Relaxed structures from a DFT study of W(NtBu)2(NMe2)2 adsorbed on Si(111), with one CH3 on each top Si atom

They can include metastable forms and reference structures, such as a clean host or a free molecule. Learned potentials proposed many of the starting structures, and made any amorphous part.

A slab (C24H78N4Si72W), relaxed in r2SCAN+rVV10 with the first 36 atoms held:
179
Lattice="13.3149 0 0 -6.6574 11.531 0 0 0 35" pbc="T T F"
H 4.44 0.003 5
H 11.097 0.003 5
H 1.111 1.925 5
H 7.769 1.925 5
H -2.217 3.847 5
H 4.44 3.847 5
H 1.111 5.769 5
H 7.769 5.769 5
H -2.217 7.69 5
H 4.44 7.69 5
H -5.546 9.612 5
H 1.111 9.612 5
Si 4.438 0 6.495
Si 11.096 0 6.495
Si 1.11 1.922 6.495
Si 7.767 1.922 6.495
Si -2.219 3.844 6.495
Si 4.438 3.844 6.495
Si 1.11 5.766 6.495
Si 7.767 5.766 6.495
Si -2.219 7.687 6.495
Si 4.438 7.687 6.495
Si -5.548 9.609 6.495
Si 1.11 9.609 6.495
Si 0 0 7.28
Si 6.657 0 7.28
Si 3.329 1.922 7.28
Si 9.986 1.922 7.28
Si 0 3.844 7.28
Si 6.657 3.844 7.28
Si -3.329 5.766 7.28
Si 3.329 5.766 7.28
Si 0 7.687 7.28
Si 6.657 7.687 7.28
Si -3.329 9.609 7.28
Si 3.329 9.609 7.28
Si 0.001 0.001 9.628
Si 6.655 0 9.628
Si 3.329 1.923 9.63
Si 9.986 1.922 9.627
Si 0.001 3.846 9.629
Si 6.658 3.843 9.629
Si -3.328 5.766 9.63
Si 3.328 5.766 9.628
Si -0.001 7.688 9.63
Si 6.659 7.686 9.627
Si -3.329 9.61 9.628
Si 3.328 9.609 9.628
Si 2.22 0 10.414
Si 8.874 0.001 10.408
Si -1.109 1.924 10.41
Si 5.548 1.922 10.417
Si 2.22 3.846 10.416
Si 8.878 3.843 10.413
Si -1.109 5.766 10.419
Si 5.547 5.765 10.411
Si -4.437 7.689 10.413
Si 2.219 7.688 10.415
Si -1.111 9.61 10.416
Si 5.549 9.608 10.407
Si 8.874 0 12.755
Si -1.109 1.924 12.758
Si 5.548 1.922 12.769
Si 2.22 3.846 12.766
Si 8.879 3.839 12.762
Si -1.109 5.766 12.771
Si 5.547 5.765 12.76
Si -4.438 7.689 12.763
Si 2.219 7.687 12.765
Si -1.111 9.61 12.767
Si 5.548 9.609 12.753
Si -4.439 11.53 12.764
Si 11.095 0 13.534
Si 1.109 1.923 13.549
Si 7.769 5.762 13.54
Si 4.441 7.69 13.548
Si 4.436 0.001 13.56
Si 7.768 1.92 13.557
Si -2.218 3.842 13.558
Si 4.439 3.845 13.559
Si 1.111 5.768 13.562
Si -2.22 7.689 13.559
Si 1.11 9.611 13.551
Si 7.763 9.608 13.554
C 7.763 5.766 15.444
C 4.428 11.508 15.437
C 4.431 0.003 15.468
C 1.109 1.922 15.453
C 7.773 1.914 15.464
C 4.444 3.848 15.466
C 11.099 3.831 15.465
C 1.116 5.773 15.469
C -2.226 7.691 15.467
C 4.446 7.689 15.453
C 1.108 9.617 15.457
C 7.754 9.622 15.46
H 10.99 0.983 15.85
H 0.294 1.312 15.846
H 2.045 1.517 15.843
H 0.99 2.933 15.848
H 6.955 5.144 15.834
H 8.704 5.389 15.848
H 7.617 6.78 15.822
H 3.643 7.061 15.842
H 5.39 7.306 15.844
H 4.308 8.697 15.85
H 0.291 9.008 15.849
H -5.704 10.637 15.833
H 0.99 10.63 15.846
H 3.591 10.914 15.806
H 5.348 11.069 15.827
H 4.319 1.017 15.857
H 6.947 1.317 15.854
H 8.703 1.496 15.853
H 7.67 2.927 15.858
H 3.621 3.248 15.859
H 10.282 3.219 15.853
H -1.28 3.425 15.851
H 5.376 3.434 15.854
H -2.334 4.841 15.862
H 4.338 4.862 15.857
H 0.294 5.173 15.864
H 2.05 5.362 15.859
H 1.01 6.788 15.858
H -3.044 7.082 15.855
H -1.291 7.29 15.862
H -2.348 8.704 15.855
H 6.95 9.003 15.864
H -4.617 9.248 15.86
H 2.043 9.215 15.852
H -3.051 10.934 15.858
H -1.295 11.124 15.862
H 12.419 0.495 17.902
H 6.271 6.33 17.915
H 8.287 7.628 17.901
H 2.955 8.094 17.889
H -5.069 11.371 17.956
H 3.331 10.637 18.052
H -0.432 2.128 18.423
H 2.011 1.468 18.521
H 1.286 8.304 18.454
H 1.643 10.807 18.58
C 1.71 0.467 18.841
C 12.604 1.129 18.77
C 2.321 8.156 18.775
C 2.669 10.639 18.92
C 6.136 6.534 18.986
C 8.168 7.821 18.976
H 5.069 6.567 19.2
H -4.712 8.794 19.201
H 11.677 1.201 19.34
H 2.388 7.208 19.312
N 6.765 7.791 19.349
H 2.505 0.042 19.457
H 6.576 5.691 19.537
H 8.739 7.05 19.512
C 0.397 0.523 19.634
H 2.963 11.465 19.569
C 2.783 9.311 19.673
N 6.706 10.717 20.024
N 4.145 9.07 20.052
W 5.876 9.199 20.39
H 0.861 2.396 20.632
H 0.875 9.539 20.686
C 0.592 1.371 20.897
C 1.921 9.356 20.941
H 1.386 0.953 21.518
H -0.329 1.39 21.482
H 1.986 8.408 21.478
H 2.266 10.152 21.602
N 6.081 8.909 22.32
H 4.313 7.802 22.537
H -5.458 10.013 22.487
C 5.15 8.152 23.137
C 7.184 9.425 23.108
H 5.641 7.28 23.59
H 7.758 8.608 23.566
H 6.814 10.065 23.922
H 4.759 8.772 23.955

A slab (C24H78N4Si72W), relaxed in r2SCAN+rVV10 with the first 36 atoms held:
179
Lattice="13.3149 0 0 -6.6574 11.531 0 0 0 35" pbc="T T F"
H 4.44 0.003 5
H 11.097 0.003 5
H 1.111 1.925 5
H 7.769 1.925 5
H -2.217 3.847 5
H 4.44 3.847 5
H 1.111 5.769 5
H 7.769 5.769 5
H -2.217 7.69 5
H 4.44 7.69 5
H -5.546 9.612 5
H 1.111 9.612 5
Si 4.438 0 6.495
Si 11.096 0 6.495
Si 1.11 1.922 6.495
Si 7.767 1.922 6.495
Si -2.219 3.844 6.495
Si 4.438 3.844 6.495
Si 1.11 5.766 6.495
Si 7.767 5.766 6.495
Si -2.219 7.687 6.495
Si 4.438 7.687 6.495
Si -5.548 9.609 6.495
Si 1.11 9.609 6.495
Si 0 0 7.28
Si 6.657 0 7.28
Si 3.329 1.922 7.28
Si 9.986 1.922 7.28
Si 0 3.844 7.28
Si 6.657 3.844 7.28
Si -3.329 5.766 7.28
Si 3.329 5.766 7.28
Si 0 7.687 7.28
Si 6.657 7.687 7.28
Si -3.329 9.609 7.28
Si 3.329 9.609 7.28
Si 6.657 -0.001 9.63
Si 3.328 1.922 9.627
Si 9.985 1.921 9.628
Si 0 3.844 9.628
Si 6.656 3.844 9.629
Si -3.328 5.766 9.628
Si 3.329 5.767 9.629
Si 0 7.687 9.63
Si 6.658 7.687 9.63
Si -3.328 9.607 9.629
Si 3.328 9.608 9.628
Si -6.658 11.53 9.628
Si 2.22 -0.001 10.41
Si -1.111 1.922 10.408
Si 5.546 1.921 10.412
Si 2.22 3.845 10.411
Si 8.877 3.845 10.411
Si -1.109 5.766 10.415
Si 5.548 5.766 10.417
Si -4.437 7.686 10.414
Si 2.219 7.687 10.418
Si -1.109 9.608 10.418
Si 5.547 9.609 10.414
Si 2.219 11.529 10.413
Si 5.541 1.92 12.761
Si 12.205 1.92 12.755
Si 2.219 3.843 12.76
Si 8.876 3.843 12.759
Si -1.111 5.764 12.766
Si 5.547 5.764 12.769
Si 2.219 7.685 12.769
Si 8.877 7.683 12.764
Si -1.11 9.607 12.77
Si 5.545 9.609 12.764
Si -4.437 11.527 12.758
Si 2.219 11.528 12.763
Si 1.11 1.918 13.539
Si 7.762 1.921 13.537
Si 11.095 3.839 13.55
Si 7.767 9.606 13.545
Si 11.096 0.003 13.554
Si 4.435 3.842 13.557
Si 1.108 5.762 13.558
Si 7.767 5.763 13.558
Si -2.22 7.684 13.561
Si 4.439 7.687 13.56
Si 1.11 9.608 13.56
Si -2.222 11.529 13.558
C 1.1 1.935 15.442
C 7.772 1.929 15.441
C -5.548 9.607 15.448
C 4.429 0.004 15.465
C 11.112 0.007 15.46
C 4.43 3.841 15.465
C 11.097 3.838 15.455
C 1.111 5.761 15.465
C 7.768 5.76 15.466
C -2.219 7.679 15.469
C 4.443 7.691 15.467
C 1.115 9.615 15.467
H 6.979 1.299 15.849
H 0.257 1.365 15.838
H 8.726 1.555 15.816
H 7.632 2.939 15.828
H 1.014 2.958 15.811
H -1.277 3.445 15.847
H -2.347 4.85 15.842
H 6.95 8.999 15.838
H -4.612 9.207 15.842
H -5.67 10.618 15.84
H 5.41 11.164 15.833
H 4.31 1.017 15.852
H 10.968 1.011 15.864
H 2.017 1.508 15.853
H 3.604 3.242 15.854
H 10.288 3.222 15.853
H 5.36 3.426 15.858
H 4.323 4.855 15.854
H 0.295 5.154 15.861
H 6.944 5.16 15.855
H 8.699 5.345 15.857
H 2.048 5.357 15.854
H 0.994 6.774 15.856
H 7.661 6.773 15.857
H -3.041 7.076 15.858
H 3.624 7.085 15.861
H -1.286 7.266 15.859
H 5.378 7.286 15.858
H -2.329 8.692 15.862
H 4.329 8.704 15.857
H 0.301 9.005 15.863
H 2.054 9.218 15.858
H 0.993 10.629 15.853
H -3.049 10.929 15.854
H 3.665 10.899 15.862
H -1.295 11.13 15.86
H 8.955 0.427 17.826
H 5.53 10.054 17.856
H 0.753 0.281 17.962
H 8.903 2.833 17.958
H 0.678 3.031 18.05
H -1.252 4.729 18.008
H 6.653 8.8 18.417
H -4.797 10.519 18.467
H 1.748 4.349 18.572
H -0.16 6.001 18.59
C 5.956 9.578 18.741
C -5.505 11.272 18.822
C 9.168 0.371 18.902
C 1.072 3.562 18.917
C -0.832 5.196 18.901
C 9.101 2.771 19.037
H 3.123 11.021 19.086
H 9.656 3.658 19.338
H 5.145 9.108 19.302
H 8.207 0.243 19.419
N 9.852 1.569 19.352
H 1.684 0.455 19.453
H 8.128 2.778 19.549
H 1.639 2.852 19.521
H -1.65 5.628 19.481
C 6.671 10.62 19.611
C -0.078 4.152 19.736
N 12.368 0.078 20.008
N -1.002 3.119 20.109
W 11.509 1.572 20.406
H 7.967 9.184 20.6
H 1.179 5.597 20.759
C 7.231 9.946 20.869
C 0.47 4.805 21.01
H 6.429 9.468 21.434
H -5.604 10.687 21.511
H 0.978 4.061 21.626
H -0.342 5.241 21.595
N 11.136 1.504 22.331
H 4.423 10.939 22.417
H 11.183 3.579 22.627
C 10.949 0.269 23.07
C 11.003 2.666 23.19
H 9.943 0.221 23.51
H 9.998 2.719 23.63
H 11.673 0.196 23.894
H 11.723 2.618 24.019

A slab (C24H78N4Si72W), relaxed in r2SCAN+rVV10 with the first 36 atoms held:
179
Lattice="13.3149 0 0 -6.6574 11.531 0 0 0 35" pbc="T T F"
H 4.44 0.003 5
H 11.097 0.003 5
H 1.111 1.925 5
H 7.769 1.925 5
H -2.217 3.847 5
H 4.44 3.847 5
H 1.111 5.769 5
H 7.769 5.769 5
H -2.217 7.69 5
H 4.44 7.69 5
H -5.546 9.612 5
H 1.111 9.612 5
Si 4.438 0 6.495
Si 11.096 0 6.495
Si 1.11 1.922 6.495
Si 7.767 1.922 6.495
Si -2.219 3.844 6.495
Si 4.438 3.844 6.495
Si 1.11 5.766 6.495
Si 7.767 5.766 6.495
Si -2.219 7.687 6.495
Si 4.438 7.687 6.495
Si -5.548 9.609 6.495
Si 1.11 9.609 6.495
Si 0 0 7.28
Si 6.657 0 7.28
Si 3.329 1.922 7.28
Si 9.986 1.922 7.28
Si 0 3.844 7.28
Si 6.657 3.844 7.28
Si -3.329 5.766 7.28
Si 3.329 5.766 7.28
Si 0 7.687 7.28
Si 6.657 7.687 7.28
Si -3.329 9.609 7.28
Si 3.329 9.609 7.28
Si 0 -0.001 9.629
Si 6.658 0 9.628
Si 3.33 1.922 9.63
Si 9.987 1.923 9.628
Si 0 3.844 9.629
Si 6.658 3.844 9.629
Si -3.329 5.765 9.63
Si 3.33 5.764 9.627
Si 0 7.687 9.627
Si 6.658 7.688 9.629
Si -3.33 9.61 9.627
Si 3.329 9.61 9.629
Si 2.219 0.001 10.414
Si 8.878 0.003 10.413
Si -1.109 1.921 10.413
Si 5.55 1.922 10.415
Si 2.219 3.844 10.414
Si 8.876 3.843 10.416
Si -1.109 5.767 10.413
Si 5.548 5.767 10.413
Si -4.438 7.688 10.415
Si 2.221 7.686 10.409
Si -1.112 9.609 10.408
Si 5.548 9.609 10.416
Si 2.217 -0.001 12.765
Si 8.877 0.003 12.763
Si -1.109 1.919 12.763
Si 5.549 1.92 12.765
Si 2.217 3.843 12.764
Si 8.874 3.841 12.766
Si -1.11 5.766 12.762
Si 5.546 5.767 12.762
Si -4.438 7.688 12.765
Si 2.22 7.683 12.757
Si -1.113 9.606 12.755
Si 5.547 9.609 12.767
Si -2.218 3.843 13.546
Si 4.438 3.844 13.547
Si 1.108 9.606 13.532
Si -2.219 11.528 13.549
Si 11.095 0 13.559
Si 1.109 1.921 13.558
Si 7.766 1.921 13.566
Si 1.109 5.766 13.554
Si 7.765 5.766 13.551
Si -2.219 7.687 13.558
Si 4.436 7.688 13.556
Si -5.548 9.609 13.557
C -2.211 3.847 15.449
C 1.1 9.604 15.432
C 4.442 0.002 15.454
C 11.094 0.002 15.466
C 1.111 1.925 15.465
C 7.774 1.92 15.475
C 4.445 3.845 15.453
C 1.112 5.769 15.462
C 7.774 5.772 15.456
C -2.21 7.69 15.466
C 4.429 7.688 15.464
C -5.546 9.61 15.463
H 4.314 1.016 15.836
H 3.621 3.249 15.849
H 10.287 3.243 15.848
H -1.276 3.442 15.84
H 5.378 3.426 15.837
H -2.328 4.861 15.836
H 4.345 4.859 15.846
H 8.726 5.401 15.836
H 7.628 6.781 15.847
H 0.291 8.984 15.821
H 2.04 9.22 15.832
H 0.961 10.614 15.821
H -1.273 11.145 15.844
H 10.979 1.015 15.857
H 0.29 1.322 15.858
H 6.961 1.313 15.878
H 2.045 1.518 15.856
H 8.713 1.517 15.859
H 0.998 2.939 15.853
H 7.66 2.932 15.87
H 6.982 5.137 15.858
H 0.29 5.167 15.854
H 2.045 5.357 15.851
H 1.003 6.783 15.85
H -3.034 7.093 15.863
H 3.608 7.083 15.851
H -1.278 7.274 15.852
H 5.363 7.282 15.858
H -2.311 8.704 15.856
H 4.313 8.702 15.853
H 6.948 9.007 15.856
H -4.612 9.201 15.853
H -5.658 10.623 15.853
H -3.024 10.919 15.854
H 3.617 10.928 15.857
H 5.37 11.126 15.859
H 8.873 4.199 17.848
H 4.454 2.065 17.921
H 2.09 11.19 17.865
H -0.337 10.343 18.013
H 10.066 1.958 18.118
H 5.396 4.255 18.26
H 10.37 5.06 18.261
H 2.649 9.571 18.332
H 11.564 2.829 18.507
H 0.25 8.746 18.509
C 9.469 4.598 18.671
C 2.33 10.546 18.712
C 10.651 2.4 18.928
C -0.045 9.735 18.871
C 4.582 1.836 18.988
H 4.77 0.769 19.094
H 8.882 5.367 19.177
C 5.496 4.03 19.332
H 3.159 10.998 19.259
H 3.634 2.076 19.49
N 5.678 2.606 19.544
H -0.91 9.624 19.527
H 10.925 1.604 19.623
C 9.828 3.471 19.647
C 1.111 10.404 19.627
H 6.345 4.589 19.722
H 4.585 4.39 19.83
N 7.325 0.165 20.065
N 8.607 2.909 20.149
W 7.223 1.872 20.51
H -1.751 4.48 20.475
H 1.812 8.568 20.555
C 10.628 4.039 20.826
C 1.479 9.564 20.856
H 10.052 4.812 21.338
H 2.283 10.049 21.414
H 10.859 3.248 21.541
H 0.617 9.459 21.517
H 5.865 0.169 22.52
N 6.969 1.954 22.455
H 8.079 3.703 22.767
C 6.226 0.947 23.191
C 7.491 2.983 23.333
H 5.362 1.391 23.702
H 6.678 3.517 23.843
H 6.86 0.478 23.957
H 8.132 2.542 24.11

A slab (C24H78N4Si72W), relaxed in r2SCAN+rVV10 with the first 36 atoms held:
179
Lattice="13.3149 0 0 -6.6574 11.531 0 0 0 35" pbc="T T F"
H 4.44 0.003 5
H 11.097 0.003 5
H 1.111 1.925 5
H 7.769 1.925 5
H -2.217 3.847 5
H 4.44 3.847 5
H 1.111 5.769 5
H 7.769 5.769 5
H -2.217 7.69 5
H 4.44 7.69 5
H -5.546 9.612 5
H 1.111 9.612 5
Si 4.438 0 6.495
Si 11.096 0 6.495
Si 1.11 1.922 6.495
Si 7.767 1.922 6.495
Si -2.219 3.844 6.495
Si 4.438 3.844 6.495
Si 1.11 5.766 6.495
Si 7.767 5.766 6.495
Si -2.219 7.687 6.495
Si 4.438 7.687 6.495
Si -5.548 9.609 6.495
Si 1.11 9.609 6.495
Si 0 0 7.28
Si 6.657 0 7.28
Si 3.329 1.922 7.28
Si 9.986 1.922 7.28
Si 0 3.844 7.28
Si 6.657 3.844 7.28
Si -3.329 5.766 7.28
Si 3.329 5.766 7.28
Si 0 7.687 7.28
Si 6.657 7.687 7.28
Si -3.329 9.609 7.28
Si 3.329 9.609 7.28
Si 6.658 -0.001 9.628
Si 13.313 -0.001 9.628
Si 3.327 1.921 9.629
Si 9.986 1.921 9.629
Si -0.001 3.843 9.629
Si 6.657 3.844 9.627
Si -3.329 5.766 9.629
Si 3.328 5.766 9.629
Si 0 7.686 9.628
Si 6.657 7.689 9.628
Si -3.329 9.609 9.629
Si 3.328 9.609 9.63
Si 2.217 -0.001 10.412
Si 8.876 0 10.416
Si -1.109 1.921 10.414
Si 5.548 1.921 10.409
Si 2.218 3.844 10.412
Si 8.876 3.843 10.412
Si -1.109 5.766 10.414
Si 5.548 5.767 10.41
Si -4.438 7.688 10.414
Si 2.218 7.688 10.416
Si -1.109 9.607 10.412
Si 5.547 9.61 10.416
Si 8.874 0.001 12.767
Si -1.108 1.918 12.764
Si 5.548 1.918 12.756
Si 2.217 3.842 12.762
Si 8.876 3.842 12.761
Si -1.109 5.766 12.764
Si 5.547 5.765 12.758
Si 2.216 7.687 12.767
Si 8.875 7.686 12.764
Si -1.11 9.604 12.761
Si 5.546 9.608 12.768
Si -4.443 11.528 12.762
Si -2.218 3.842 13.545
Si 4.439 3.841 13.54
Si 7.766 5.763 13.549
Si -2.222 11.527 13.54
Si 11.093 0 13.559
Si 1.111 1.921 13.557
Si 7.764 1.924 13.556
Si 1.11 5.764 13.559
Si -2.221 7.685 13.557
Si 4.436 7.685 13.554
Si 1.107 9.61 13.559
Si 7.765 9.607 13.559
C 4.443 3.861 15.443
C -2.222 11.53 15.442
C 11.09 0.005 15.466
C 1.118 1.924 15.464
C 7.752 1.92 15.463
C 11.089 3.84 15.451
C 1.11 5.764 15.466
C 7.773 5.766 15.454
C -2.219 7.687 15.464
C 4.439 7.683 15.46
C 1.103 9.615 15.466
C 7.766 9.605 15.466
H 4.318 1.011 15.83
H 6.904 1.345 15.842
H 10.255 3.247 15.831
H 5.387 3.481 15.84
H -2.331 4.854 15.84
H 4.311 4.88 15.811
H 8.712 5.364 15.84
H 7.659 6.78 15.841
H 5.373 7.275 15.848
H -3.04 10.924 15.838
H -1.287 11.129 15.836
H 10.968 1.019 15.852
H 0.306 1.311 15.859
H 2.058 1.528 15.852
H 8.664 1.47 15.858
H 0.994 2.936 15.853
H 7.674 2.931 15.868
H 3.636 3.25 15.851
H -1.303 3.419 15.853
H 0.29 5.159 15.856
H 6.96 5.158 15.857
H 2.044 5.357 15.859
H 0.996 6.777 15.855
H -3.039 7.083 15.857
H 3.621 7.077 15.855
H -1.285 7.279 15.854
H -2.331 8.701 15.853
H 4.327 8.696 15.852
H 0.284 9.009 15.858
H 6.948 8.997 15.858
H -4.614 9.199 15.856
H 2.038 9.211 15.86
H -5.665 10.617 15.858
H 0.984 10.629 15.853
H 3.616 10.927 15.857
H 5.369 11.137 15.86
H 4.679 2.168 17.901
H 9.666 2.294 17.949
H 9.677 4.683 17.949
H 6.529 0.389 17.98
H 6.509 6.582 17.979
H 4.551 4.918 18.092
H 3.506 0.919 18.369
H 5.441 7.885 18.538
H -1.317 10.7 18.477
H 3.507 6.262 18.605
C 4.207 1.667 18.748
C -0.63 11.47 18.838
C 6.107 7.081 18.863
C 9.455 2.289 19.028
C 9.469 4.691 19.028
C 4.181 5.475 18.954
H 8.863 1.404 19.259
H 3.653 2.414 19.318
H 8.889 5.582 19.263
N 8.744 3.494 19.413
H 6.939 7.518 19.419
H 10.419 2.211 19.549
H 10.436 4.755 19.546
H 0.127 10.996 19.468
C 5.274 1.016 19.631
H 3.617 4.787 19.587
C 5.354 6.071 19.737
N 6.226 1.999 20.064
N 6.273 5.038 20.122
W 7.077 3.499 20.453
H -2.773 11.164 20.566
H 4.134 7.56 20.743
C 4.614 0.39 20.865
C 4.836 6.765 21.003
H 4.102 1.159 21.446
H -1.294 11.449 21.502
H 4.329 6.045 21.647
H 5.665 7.204 21.561
N 7.428 3.451 22.383
H 7.403 1.359 22.529
H 7.456 5.535 22.62
C 7.561 2.232 23.159
C 7.593 4.632 23.211
H 8.56 2.159 23.61
H 8.595 4.66 23.662
H 6.827 2.21 23.977
H 6.862 4.636 24.031

The free adsorbate (C12H30N4W), relaxed in r2SCAN+rVV10:
47
C12H30N4W
W 0.346 -0.545 0.3
C 1.7 3.175 0.645
C 1.523 2.271 -0.582
C 2.844 2.183 -1.357
C 0.426 2.834 -1.488
N 1.176 0.954 -0.132
H 2.484 2.784 1.295
H 0.771 3.22 1.214
H 1.974 4.188 0.34
H 2.729 1.531 -2.225
H 3.154 3.172 -1.703
H 3.63 1.775 -0.72
H -0.513 2.91 -0.939
H 0.271 2.176 -2.345
H 0.699 3.827 -1.854
C -2.895 1.047 -0.89
C -2.733 -0.413 -0.461
C -3.668 -0.718 0.715
C -3.059 -1.34 -1.638
N -1.383 -0.665 -0.042
H -2.641 1.712 -0.062
H -2.231 1.27 -1.725
H -3.925 1.248 -1.196
H -3.558 -1.758 1.028
H -3.428 -0.075 1.564
H -4.709 -0.548 0.432
H -2.377 -1.148 -2.468
H -4.083 -1.181 -1.981
H -2.951 -2.384 -1.34
C 0.593 -3.24 -1.045
N 1.232 -1.983 -0.703
C 2.599 -1.929 -1.183
H 1.114 -4.088 -0.581
H -0.442 -3.247 -0.71
H 0.608 -3.399 -2.133
H 3.211 -2.718 -0.725
H 3.049 -0.966 -0.95
H 2.635 -2.077 -2.272
C 1.686 -0.279 2.991
N 0.547 -0.773 2.24
C -0.404 -1.455 3.097
H 2.373 0.256 2.338
H 2.233 -1.104 3.468
H 1.36 0.404 3.788
H -1.269 -1.782 2.523
H -0.749 -0.789 3.9
H 0.052 -2.334 3.572
